Relaxed structures: Sr(001) on Ti-ended Ti2AlN(0001) (211 MAX structure)

The metal film is strained to fit the substrate, and the learned potential PET-MAD placed it. DFT then relaxed the substrate's upper half and the film's two nearest planes, with the rest of the film rigid.

The substrate's slab alone (28 Al, 28 N and 56 Ti atoms), relaxed in r2SCAN+rVV10:
112
Lattice="-5.9419 0 0 1.4855 -18.0103 0 0 0 34.9012" pbc="T T F"
Al -4.456 -16.295 5.5
Al -1.485 -16.295 5.5
Al -2.971 -13.722 5.5
Al 0 -13.722 5.5
Al -4.456 -11.149 5.5
Al -1.485 -11.149 5.5
Al -2.971 -8.576 5.5
Al 0 -8.576 5.5
Al -4.456 -6.003 5.5
Al -1.485 -6.003 5.5
Al -2.971 -3.431 5.5
Al 0 -3.431 5.5
Al -4.456 -0.858 5.5
Al -1.485 -0.858 5.5
Ti -2.971 -17.153 7.725
Ti 0 -17.153 7.725
Ti -4.456 -14.58 7.725
Ti -1.485 -14.58 7.725
Ti -2.971 -12.007 7.725
Ti 0 -12.007 7.725
Ti -4.456 -9.434 7.725
Ti -1.485 -9.434 7.725
Ti -2.971 -6.861 7.725
Ti 0 -6.861 7.725
Ti -4.456 -4.288 7.725
Ti -1.485 -4.288 7.725
Ti -2.971 -1.715 7.725
Ti 0 -1.715 7.725
N -2.971 -15.438 8.906
N 0 -15.438 8.906
N -4.456 -12.865 8.906
N -1.485 -12.865 8.906
N -2.971 -10.292 8.906
N 0 -10.292 8.906
N -4.456 -7.719 8.906
N -1.485 -7.719 8.906
N -2.971 -5.146 8.906
N 0 -5.146 8.906
N -4.456 -2.573 8.906
N -1.485 -2.573 8.906
N -2.971 0 8.906
N 0 0 8.906
Ti -4.456 -16.295 10.068
Ti -1.485 -16.295 10.068
Ti -2.971 -13.722 10.068
Ti 0 -13.722 10.068
Ti -4.456 -11.149 10.068
Ti -1.485 -11.149 10.068
Ti -2.971 -8.576 10.068
Ti 0 -8.576 10.068
Ti -4.456 -6.003 10.068
Ti -1.486 -6.003 10.068
Ti -2.971 -3.43 10.068
Ti 0 -3.43 10.068
Ti -4.456 -0.858 10.068
Ti -1.486 -0.858 10.068
Al -2.971 -17.153 12.303
Al 0 -17.153 12.303
Al -4.456 -14.58 12.303
Al -1.485 -14.58 12.303
Al -2.971 -12.007 12.303
Al 0 -12.007 12.303
Al -4.456 -9.434 12.303
Al -1.485 -9.434 12.303
Al -2.971 -6.861 12.303
Al 0 -6.861 12.303
Al -4.456 -4.288 12.303
Al -1.485 -4.288 12.303
Al -2.971 -1.715 12.303
Al 0 -1.715 12.303
Ti -4.458 -16.296 14.547
Ti -1.487 -16.296 14.547
Ti -2.973 -13.723 14.547
Ti -0.002 -13.723 14.547
Ti -4.458 -11.151 14.547
Ti -1.487 -11.151 14.547
Ti -2.973 -8.578 14.547
Ti -0.002 -8.578 14.547
Ti -4.458 -6.005 14.547
Ti -1.487 -6.005 14.547
Ti -2.973 -3.432 14.547
Ti -0.002 -3.432 14.547
Ti -4.458 -0.859 14.547
Ti -1.487 -0.859 14.547
N -2.973 -15.439 15.709
N -0.002 -15.439 15.709
N -4.459 -12.866 15.709
N -1.488 -12.866 15.709
N -2.973 -10.293 15.709
N -0.002 -10.293 15.709
N -4.459 -7.721 15.709
N -1.488 -7.721 15.709
N -2.973 -5.148 15.709
N -0.002 -5.148 15.709
N -4.459 -2.575 15.709
N -1.488 -2.575 15.709
N -2.973 -0.002 15.709
N -0.002 -0.002 15.709
Ti -2.973 -17.154 16.838
Ti -0.002 -17.154 16.838
Ti -4.458 -14.582 16.838
Ti -1.487 -14.582 16.838
Ti -2.973 -12.009 16.838
Ti -0.002 -12.009 16.838
Ti -4.458 -9.436 16.838
Ti -1.487 -9.436 16.838
Ti -2.973 -6.863 16.838
Ti -0.002 -6.863 16.838
Ti -4.458 -4.29 16.838
Ti -1.487 -4.29 16.838
Ti -2.973 -1.717 16.838
Ti -0.002 -1.717 16.838

The strained film alone (24 Sr atoms), relaxed in r2SCAN+rVV10:
24
Lattice="-5.9419 0 0 1.4855 -18.0103 0 0 0 34.9012" pbc="T T F"
Sr 0.444 -17.659 19.052
Sr -2.775 -14.657 19.052
Sr -0.051 -11.655 19.052
Sr -3.27 -8.653 19.052
Sr -0.547 -5.652 19.052
Sr -3.765 -2.65 19.052
Sr -2.514 -17.657 22.09
Sr 0.209 -14.655 22.09
Sr -3.009 -11.654 22.09
Sr -0.286 -8.652 22.09
Sr -3.504 -5.65 22.09
Sr -0.781 -2.649 22.09
Sr 0.443 -17.66 25.176
Sr -2.776 -14.658 25.176
Sr -0.052 -11.656 25.176
Sr -3.271 -8.654 25.176
Sr -0.548 -5.653 25.176
Sr -3.766 -2.651 25.176
Sr -2.528 -17.66 28.209
Sr 0.195 -14.658 28.209
Sr -3.023 -11.656 28.209
Sr -0.3 -8.654 28.209
Sr -3.518 -5.653 28.209
Sr -0.795 -2.651 28.209
